Relaxed point defects in MnLi6O4 (P42/nmc)

Each is one defect in a periodic cell, named by the atoms that it adds and removes. Nearby atoms may have rearranged, and its site needn't be the most stable one. Unless it was free, the lattice is the bulk crystal's, which may come from another functional.

One O vacancy (Li48Mn8O31), relaxed in r2SCAN+U:
87
Lattice="0 0 9.2855 -6.5943 -6.5943 0 6.5943 -6.5943 0" pbc="T T T"
Mn 0 -6.617 0.007
Li -1.822 -4.718 0.012
Li 1.822 -4.718 0.013
Mn 0.001 -13.016 0.152
Li -3.285 -6.606 0.171
Li 3.285 -6.606 0.171
O 0 -8.396 1.035
O 0 -4.838 1.031
O 0 -1.727 1.011
O -3.295 -8.135 1.276
O 3.294 -8.134 1.276
O -3.237 -5.059 1.293
O 3.239 -5.058 1.292
Li 0.001 -9.901 2.19
Li 0 -3.278 2.152
Li -5.18 -7.975 2.308
Li -1.419 -8.035 2.311
Li 1.418 -8.034 2.312
Li 5.179 -7.976 2.309
Li -1.415 -5.173 2.323
Li 1.413 -5.172 2.324
Mn -3.276 -3.286 2.313
Mn 3.274 -3.287 2.316
Li -5.043 -5.189 2.372
Li 5.043 -5.189 2.372
Li -3.262 -6.621 2.489
Li 3.262 -6.62 2.489
O -1.547 -9.923 3.355
O 1.548 -9.922 3.356
O -1.534 -3.285 3.366
O 1.532 -3.286 3.366
O -4.79 -6.603 3.634
O -1.736 -6.613 3.595
O 1.736 -6.612 3.595
O 4.789 -6.603 3.634
Li 0 -9.922 4.479
Li -0.001 -3.272 4.482
Mn 0 -13.182 4.594
Li -1.865 -8.482 4.636
Li 1.865 -8.482 4.637
Li -4.711 -8.444 4.642
Li 4.71 -8.444 4.642
Li -1.857 -4.705 4.648
Li 1.856 -4.705 4.649
Mn 0 -6.597 4.659
Li -4.707 -4.735 4.672
Li 4.707 -4.735 4.672
Li -3.262 -6.595 4.813
Li 3.262 -6.595 4.813
O 0 -11.443 5.68
O 0 -8.369 5.672
O 0 -4.83 5.682
O 0 -1.737 5.679
O -3.282 -8.13 5.923
O 3.281 -8.13 5.924
O -3.275 -5.057 5.931
O 3.276 -5.058 5.932
Li 0 -9.894 6.782
Li 0 -3.291 6.799
Mn -3.279 -3.29 6.95
Mn 3.278 -3.29 6.949
Li -1.392 -11.776 6.982
Li 1.391 -11.776 6.983
Li -1.432 -8.023 6.954
Li 1.432 -8.022 6.954
Li -1.424 -5.174 6.966
Li 1.424 -5.174 6.967
Li -1.396 -1.402 6.976
Li 1.395 -1.401 6.976
Li -3.304 -6.597 7.133
Li 3.304 -6.597 7.133
O -1.552 -9.888 7.986
O 1.552 -9.888 7.986
O -1.534 -3.29 8.006
O 1.534 -3.29 8.007
O -1.752 -6.603 8.246
O 1.753 -6.603 8.247
O -4.858 -6.588 8.265
O 4.859 -6.588 8.265
Li 0 -9.879 9.062
Li 0 -3.274 9.118
Li -4.55 -4.713 9.204
Li 4.55 -4.712 9.204
Li -1.89 -8.484 9.278
Li 1.889 -8.485 9.278
Li -4.77 -8.417 9.279
Li 4.77 -8.417 9.28
